Relaxed surfaces of Zr2NbGe2 (Immm)

Miller indices refer to the conventional cell with roughly a = 7.8 Å, b = 6.0 Å, c = 4.0 Å. A slab's termination, or an adsorbate's site, needn't be the most stable one. Unless it was free, the lattice is the bulk crystal's, which may come from another functional.

A (211) slab (12 Ge, 6 Nb and 12 Zr atoms), relaxed in r2SCAN:
30
Lattice="5.4361 0 0 -1.9661 6.8335 0 0 0 28.7231" pbc="T T F"
Ge 3.667 4.357 7.42
Nb 0.077 0.006 8.046
Zr 2.549 1.799 8.091
Ge -0.226 2.591 8.283
Zr 1.159 5.12 8.338
Ge -0.36 6.825 10.085
Zr 3.769 4.282 10.377
Nb 1.332 2.538 10.515
Zr 4.347 0.744 10.697
Ge 1.036 5.066 11.123
Ge 2.977 2.521 12.556
Zr -0.335 6.828 12.944
Nb 2.697 5.046 13.11
Zr 0.252 3.276 13.26
Ge 4.334 0.746 13.601
Ge -1.093 5.029 15.122
Zr 2.989 2.499 15.463
Nb 0.544 0.729 15.613
Zr 1.61 5.78 15.779
Ge 0.264 3.254 16.167
Ge 2.205 0.709 17.6
Zr -1.105 5.031 18.026
Nb 1.909 3.237 18.208
Zr 4.908 1.493 18.346
Ge 1.635 5.784 18.638
Zr 2.082 0.655 20.385
Ge 3.468 3.184 20.44
Zr 0.692 3.976 20.632
Nb 3.165 5.769 20.677
Ge 5.01 1.418 21.303
